Relaxed point defects in Be4SSe3 (P63mc)

Each is one defect in a periodic cell, named by the atoms that it adds and removes. Nearby atoms may have rearranged, and its site needn't be the most stable one. Unless it was free, the lattice is the bulk crystal's, which may come from another functional.

As in place of one Se atom (AsBe48S12Se35, charge +1), relaxed in r2SCAN:
96
Lattice="0 0 -11.8331 0 -12.4307 0 -10.7653 -6.2153 0" pbc="T T T"
Be -10.76 -14.497 -11.764
Be -7.17 -8.281 -11.766
Be -3.541 -2.051 -11.769
Se -6.77 -14.922 -9.717
As -5.465 -4.687 -9.73
Se -9.033 -17.643 -9.619
S -3.441 -14.414 -9.628
Se -8.986 -11.426 -9.627
Se -5.391 -11.425 -9.619
Se -1.82 -11.335 -9.618
Se -10.75 -8.323 -9.619
S -7.217 -8.321 -9.619
Se -3.639 -8.253 -9.627
S -0.041 -8.292 -9.617
Se -1.812 -5.162 -9.62
Be -5.178 -13.534 -8.891
Be -1.775 -13.44 -8.881
Be -7.186 -10.337 -8.867
Be -0.035 -10.29 -8.869
Be -8.942 -7.317 -8.876
Be -1.787 -7.256 -8.871
Be -3.556 -3.943 -8.886
Be -9.358 -13.365 -8.767
Be -3.621 -10.359 -8.779
Be -5.525 -7.559 -8.775
Be -0.032 -4.146 -8.775
Be -7.335 -4.37 -8.606
Se -8.989 -13.482 -6.65
Se -5.361 -13.482 -6.673
Se -1.794 -13.459 -6.65
S -3.6 -10.355 -6.657
Se -3.578 -4.111 -6.659
S -0.002 -4.148 -6.654
Se -7.182 -10.35 -6.645
Se -0.011 -10.341 -6.646
Se -8.966 -7.269 -6.649
Se -5.409 -7.254 -6.644
Se -1.792 -7.257 -6.648
S -7.214 -4.173 -6.578
Be -7.158 -14.576 -5.946
Be -5.324 -11.365 -5.934
Be -1.862 -11.354 -5.926
Be -9.038 -11.35 -5.921
Be -3.587 -8.363 -5.924
Be -8.955 -5.17 -5.894
Be -5.425 -5.122 -5.933
Be -1.737 -5.136 -5.929
Be -0.006 -2.143 -5.925
Be -7.197 -8.29 -5.807
Be -0.017 -8.296 -5.807
Be -3.574 -2.063 -5.827
S -10.763 -14.499 -3.687
Se -7.173 -14.509 -3.72
S -3.575 -14.49 -3.711
Se -8.983 -11.392 -3.691
Se -5.371 -11.383 -3.704
Se -1.815 -11.377 -3.695
S -7.176 -8.287 -3.689
Se -3.592 -8.299 -3.694
Se -8.985 -5.188 -3.688
Se -5.381 -5.172 -3.712
Se -1.773 -5.175 -3.704
Se 0 -2.096 -3.696
Be -9.02 -13.509 -2.97
Be -5.306 -13.498 -3.001
Be -1.844 -13.493 -2.985
Be -7.175 -10.293 -2.979
Be -0.011 -10.287 -2.975
Be -8.916 -7.3 -2.975
Be -5.443 -7.279 -2.973
Be -1.736 -7.283 -2.978
Be -3.567 -4.059 -3.004
Be -3.594 -10.357 -2.868
Be -7.189 -4.155 -2.94
Be 0 -4.15 -2.868
Se -5.339 -13.474 -0.767
Se -1.778 -13.453 -0.752
S -7.202 -4.167 -0.837
Se -3.563 -4.103 -0.783
Se -8.945 -13.5 -0.71
S -10.758 -10.369 -0.736
Se -7.173 -10.344 -0.737
S -3.596 -10.349 -0.734
Se 0 -10.337 -0.738
Se -8.954 -7.265 -0.74
Se -1.777 -7.255 -0.737
Se -5.398 -7.225 -0.725
Be -7.11 -14.64 -0.114
Be -5.453 -5.07 -0.093
Be -9.026 -11.375 -0.047
Be -5.324 -11.365 -0.031
Be -1.855 -11.343 -0.025
Be -10.757 -8.361 -0.027
Be -3.602 -8.339 -0.047
Be -8.916 -5.15 -0.043
Be -1.741 -5.137 -0.033

As in place of one Se atom (AsBe96S24Se71, charge -1), relaxed in r2SCAN:
192
Lattice="7.1768 -12.4307 5.9166 -14.3537 0 5.9166 -7.1768 -12.4307 -5.9166" pbc="T T T"
Se -7.178 -14.516 -3.699
Se -8.989 -11.388 -3.7
Se -5.384 -11.378 -3.698
Be -9.031 -13.502 -2.98
Be -5.306 -13.491 -2.994
Be -7.172 -10.296 -2.983
Be -7.176 -16.571 -2.874
Be -10.767 -10.363 -2.868
Be -3.54 -10.388 -2.886
Se -16.159 -13.474 -0.755
Se -14.353 -10.344 -0.755
Se -5.397 -19.69 -0.741
Se -1.785 -19.691 -0.741
Se -10.765 -16.559 -0.74
S -7.177 -16.573 -0.741
Se -3.591 -16.559 -0.739
Se -12.549 -13.472 -0.739
Se -8.983 -13.475 -0.74
Se -5.366 -13.472 -0.745
Se -1.808 -13.483 -0.73
S -10.765 -10.359 -0.74
S -3.596 -10.354 -0.729
Se -7.177 -10.344 -0.737
Se -8.958 -7.256 -0.74
Se -5.395 -7.257 -0.739
Se -1.781 -7.263 -0.746
Se -3.587 -4.131 -0.741
Be -3.59 -20.789 -0.019
Be -8.909 -17.574 -0.022
Be -5.441 -17.574 -0.022
Be -1.734 -17.573 -0.025
Be -14.366 -14.566 -0.011
Be -7.168 -14.567 -0.022
Be -12.511 -11.351 -0.011
Be -9.031 -11.356 -0.022
Be -5.311 -11.353 -0.022
Be -1.855 -11.36 -0.043
Be -10.768 -8.358 -0.023
Be -3.588 -8.369 -0.022
Be -1.732 -5.155 -0.022
Be -5.444 -5.147 -0.021
Be -7.176 -20.717 0.091
Be -0.001 -20.719 0.087
Be -17.928 -14.495 0.097
Be -10.771 -14.497 0.087
Be -3.578 -14.496 0.087
Be -16.212 -11.358 0.051
Be -14.355 -8.304 0.098
Be -7.175 -8.287 0.085
Be -0.002 -8.301 0.087
Be -3.589 -2.075 0.088
Se -5.37 -23.819 2.217
Se -10.765 -20.734 2.217
S -7.177 -20.715 2.217
Se -3.591 -20.735 2.219
S -0.004 -20.717 2.217
Se -16.135 -17.605 2.215
Se -12.571 -17.609 2.217
Se -8.957 -17.604 2.216
Se -5.396 -17.601 2.218
Se -1.781 -17.601 2.216
Se 1.777 -17.597 2.218
S -17.944 -14.517 2.219
Se -14.353 -14.532 2.22
S -10.764 -14.505 2.217
Se -7.175 -14.52 2.22
S -3.588 -14.503 2.223
Se -0.003 -14.517 2.222
As -16.163 -11.387 2.221
Se -12.534 -11.383 2.221
Se -8.977 -11.387 2.217
Se -5.366 -11.387 2.222
Se -1.807 -11.387 2.214
Se 1.807 -11.386 2.221
Se -17.957 -8.296 2.22
S -14.342 -8.28 2.219
Se -10.763 -8.302 2.215
S -7.176 -8.287 2.217
Se -3.59 -8.304 2.222
S -0.001 -8.29 2.223
Se -12.571 -5.168 2.216
Se -8.956 -5.171 2.218
Se -5.395 -5.173 2.218
Se -1.782 -5.173 2.22
Se 1.778 -5.178 2.217
Se -7.174 -2.089 2.217
S -3.589 -2.073 2.217
Be -7.175 -22.718 2.948
Be -12.617 -19.718 2.941
Be -8.911 -19.719 2.945
Be -5.445 -19.717 2.942
Be -1.733 -19.718 2.937
Be 1.741 -19.718 2.931
Be -17.946 -16.496 2.932
Be -10.767 -16.504 2.937
Be -3.588 -16.503 2.938
Be -12.511 -13.496 2.922
Be -9.034 -13.502 2.934
Be -5.321 -13.501 2.937
Be -1.855 -13.495 2.938
Be 1.853 -13.501 2.936
Be -16.209 -13.436 2.919
Be -14.411 -10.323 2.919
Be -7.173 -10.292 2.935
Be -0.005 -10.293 2.939
Be -16.088 -7.306 2.922
Be -12.629 -7.288 2.934
Be -8.913 -7.288 2.936
Be -5.442 -7.288 2.938
Be -1.734 -7.289 2.937
Be 1.73 -7.288 2.936
Be -10.767 -4.072 2.941
Be -3.589 -4.073 2.938
Be -5.323 -1.07 2.944
Be -14.35 -16.567 3.042
Be -7.178 -16.576 3.047
Be 0.001 -16.57 3.045
Be -10.77 -10.368 3.04
Be -3.582 -10.362 3.046
Be 3.586 -10.36 3.046
Be -14.355 -4.146 3.046
Be -7.176 -4.142 3.049
Be -10.769 -22.789 3.054
Se -14.357 -22.775 5.176
S -10.77 -22.788 5.161
Se -12.575 -19.69 5.177
Se -8.958 -19.694 5.177
Se -5.398 -19.688 5.177
S -14.354 -16.574 5.178
Se -10.767 -16.557 5.177
S -7.179 -16.575 5.177
Se -3.588 -16.557 5.176
S 0 -16.574 5.176
Se -12.548 -13.474 5.171
Se -8.986 -13.474 5.175
Se -5.37 -13.475 5.176
Se -1.808 -13.475 5.179
Se 1.808 -13.476 5.174
Se 5.368 -13.476 5.177
S -10.764 -10.362 5.177
S -3.589 -10.36 5.178
S 3.586 -10.36 5.176
Se -14.347 -10.341 5.186
Se -7.176 -10.344 5.175
Se 0 -10.343 5.18
Se -12.575 -7.26 5.178
Se -8.955 -7.261 5.176
Se -5.395 -7.26 5.177
Se -1.78 -7.26 5.176
S -14.355 -4.145 5.178
Se -10.766 -4.128 5.177
S -7.175 -4.145 5.176
Se -12.543 -1.043 5.179
Be -12.486 -23.783 5.906
Be -10.767 -20.804 5.907
Be -12.625 -17.577 5.895
Be -8.914 -17.583 5.897
Be -5.444 -17.577 5.896
Be -1.733 -17.574 5.897
Be -14.365 -14.565 5.894
Be -7.179 -14.573 5.895
Be 0 -14.574 5.899
Be -12.51 -11.356 5.893
Be -9.034 -11.359 5.896
Be -5.323 -11.36 5.899
Be -1.855 -11.361 5.903
Be 1.854 -11.361 5.9
Be 5.322 -11.359 5.897
Be -10.768 -8.359 5.891
Be -3.588 -8.358 5.899
Be -12.618 -5.148 5.894
Be -8.91 -5.143 5.894
Be -5.445 -5.144 5.898
Be -14.347 -2.14 5.896
Be -10.774 -14.499 6.003
Be -3.589 -14.502 6.008
Be -7.176 -8.288 6.006
Se -8.958 -17.603 8.135
S -10.765 -14.501 8.137
Se -7.177 -14.518 8.133
S -3.589 -14.504 8.134
Se -8.985 -11.387 8.136
Se -5.372 -11.39 8.133
Se -1.809 -11.388 8.134
Se -10.766 -8.305 8.133
S -7.176 -8.289 8.136
Be -10.764 -16.506 8.851
Be -9.031 -13.502 8.855
Be -5.32 -13.502 8.862
Be -1.855 -13.506 8.865
Be -7.176 -10.29 8.858
Be -8.911 -7.284 8.852

As in place of one Se atom (AsBe96S24Se71, atomic moments summing to 0.6 μB), relaxed in r2SCAN:
192
Lattice="7.1768 -12.4307 5.9166 -14.3537 0 5.9166 -7.1768 -12.4307 -5.9166" pbc="T T T"
Se -7.178 -14.522 -3.701
Se -8.971 -11.389 -3.7
Se -5.315 -11.401 -3.7
Be -9.029 -13.505 -2.981
Be -5.32 -13.522 -2.978
Be -7.162 -10.292 -2.976
Be -7.179 -16.579 -2.871
Be -10.761 -10.357 -2.872
Be -3.607 -10.327 -2.784
Se -16.165 -13.488 -0.774
Se -14.344 -10.333 -0.772
Se -5.394 -19.692 -0.741
Se -1.776 -19.695 -0.74
Se -10.769 -16.556 -0.743
S -7.179 -16.576 -0.741
Se -3.59 -16.565 -0.74
Se -12.552 -13.472 -0.745
Se -8.986 -13.475 -0.744
Se -5.372 -13.479 -0.74
Se -1.821 -13.485 -0.729
S -10.765 -10.36 -0.743
S -3.588 -10.356 -0.706
Se -7.173 -10.35 -0.744
Se -8.953 -7.263 -0.744
Se -5.392 -7.263 -0.741
Se -1.78 -7.253 -0.738
Se -3.589 -4.124 -0.742
Be -3.586 -20.791 -0.023
Be -8.915 -17.573 -0.022
Be -5.445 -17.577 -0.022
Be -1.733 -17.579 -0.023
Be -14.367 -14.569 -0.03
Be -7.181 -14.575 -0.02
Be -16.19 -11.371 -0.043
Be -12.512 -11.354 -0.03
Be -9.037 -11.363 -0.024
Be -5.328 -11.37 -0.01
Be -1.841 -11.372 -0.014
Be -10.766 -8.357 -0.025
Be -3.583 -8.347 -0.005
Be -5.442 -5.145 -0.023
Be -1.734 -5.139 -0.021
Be -7.176 -20.716 0.084
Be 0.008 -20.722 0.084
Be -17.938 -14.506 0.083
Be -10.773 -14.498 0.085
Be -3.591 -14.509 0.096
Be -14.351 -8.288 0.081
Be -7.175 -8.292 0.087
Be 0 -8.283 0.098
Be -3.589 -2.069 0.086
Se -5.36 -23.82 2.209
Se -10.765 -20.727 2.212
S -7.174 -20.712 2.209
Se -3.582 -20.733 2.215
S 0.016 -20.727 2.216
Se -16.141 -17.609 2.214
Se -12.582 -17.594 2.215
Se -8.964 -17.597 2.215
Se -5.397 -17.602 2.215
Se -1.779 -17.607 2.215
Se 1.789 -17.608 2.214
S -17.967 -14.539 2.214
Se -14.386 -14.501 2.213
S -10.784 -14.493 2.216
Se -7.186 -14.517 2.217
S -3.594 -14.508 2.223
Se 0.001 -14.523 2.216
As -16.109 -11.43 2.155
Se -12.594 -11.373 2.212
Se -9.003 -11.387 2.215
Se -5.376 -11.392 2.222
Se -1.809 -11.393 2.221
Se 1.805 -11.387 2.217
Se -17.909 -8.321 2.219
Se -10.77 -8.299 2.214
S -7.181 -8.288 2.217
Se -3.589 -8.301 2.225
S -0.003 -8.287 2.224
S -14.342 -8.246 2.215
Se -12.572 -5.159 2.213
Se -8.957 -5.17 2.215
Se -5.395 -5.174 2.214
Se -1.785 -5.172 2.217
Se 1.772 -5.183 2.214
Se -7.172 -2.09 2.208
S -3.587 -2.07 2.215
Be -7.167 -22.713 2.923
Be -12.622 -19.715 2.935
Be -8.909 -19.713 2.933
Be -5.441 -19.716 2.934
Be -1.727 -19.722 2.936
Be 1.741 -19.721 2.941
Be -17.955 -16.523 2.936
Be -10.774 -16.497 2.934
Be -3.589 -16.509 2.938
Be -12.527 -13.491 2.933
Be -9.045 -13.501 2.935
Be -5.328 -13.507 2.94
Be -1.858 -13.508 2.939
Be 1.853 -13.501 2.935
Be -7.187 -10.289 2.937
Be -0.003 -10.289 2.939
Be -16.074 -7.266 2.94
Be -12.614 -7.265 2.938
Be -8.913 -7.285 2.936
Be -5.447 -7.286 2.939
Be -1.733 -7.284 2.942
Be 1.73 -7.29 2.939
Be -10.765 -4.07 2.934
Be -3.59 -4.071 2.937
Be -5.322 -1.071 2.934
Be -10.763 -22.788 3.034
Be -14.37 -16.568 3.043
Be -7.18 -16.574 3.044
Be 0.001 -16.58 3.044
Be -16.287 -13.496 2.95
Be -10.789 -10.351 3.044
Be -3.59 -10.361 3.048
Be 3.588 -10.36 3.045
Be -14.412 -10.213 2.957
Be -14.353 -4.136 3.045
Be -7.176 -4.143 3.043
Se -14.343 -22.779 5.176
S -10.759 -22.791 5.156
Se -12.565 -19.693 5.175
Se -8.955 -19.687 5.171
Se -5.393 -19.687 5.171
S -14.355 -16.576 5.174
Se -10.768 -16.554 5.171
S -7.178 -16.573 5.173
Se -3.586 -16.562 5.173
S 0.002 -16.579 5.172
Se -12.556 -13.47 5.173
Se -8.99 -13.473 5.173
Se -5.372 -13.476 5.175
Se -1.807 -13.478 5.174
Se 1.807 -13.475 5.171
Se 5.369 -13.474 5.173
S -10.773 -10.359 5.172
S -3.59 -10.358 5.175
S 3.594 -10.361 5.175
Se -14.358 -10.328 5.186
Se -7.181 -10.344 5.173
Se 0.002 -10.343 5.175
Se -12.573 -7.257 5.177
Se -8.96 -7.261 5.174
Se -5.399 -7.258 5.175
Se -1.781 -7.256 5.175
S -14.354 -4.14 5.176
Se -10.767 -4.131 5.171
S -7.179 -4.144 5.173
Se -12.543 -1.044 5.17
Be -12.476 -23.792 5.884
Be -10.754 -20.801 5.885
Be -12.619 -17.576 5.89
Be -8.913 -17.572 5.891
Be -5.443 -17.573 5.892
Be -1.732 -17.578 5.894
Be -14.362 -14.574 5.894
Be -7.181 -14.571 5.893
Be 0.002 -14.576 5.892
Be -12.507 -11.355 5.894
Be -9.037 -11.359 5.892
Be -5.325 -11.361 5.892
Be -1.854 -11.361 5.891
Be 1.859 -11.362 5.891
Be 5.329 -11.361 5.893
Be -10.768 -8.358 5.894
Be -3.589 -8.355 5.893
Be -12.62 -5.145 5.893
Be -8.912 -5.145 5.892
Be -5.447 -5.142 5.892
Be -14.352 -2.138 5.893
Be -10.773 -14.497 6
Be -3.59 -14.505 6
Be -7.179 -8.288 6.002
Se -8.958 -17.592 8.131
S -10.769 -14.499 8.131
Se -7.179 -14.513 8.13
S -3.59 -14.504 8.125
Se -8.985 -11.386 8.131
Se -5.369 -11.388 8.128
Se -1.803 -11.387 8.123
Se -10.769 -8.306 8.132
S -7.178 -8.288 8.133
Be -5.32 -13.501 8.849
Be -1.854 -13.509 8.84
Be -10.764 -16.498 8.852
Be -9.033 -13.499 8.851
Be -7.174 -10.29 8.851
Be -8.912 -7.291 8.853
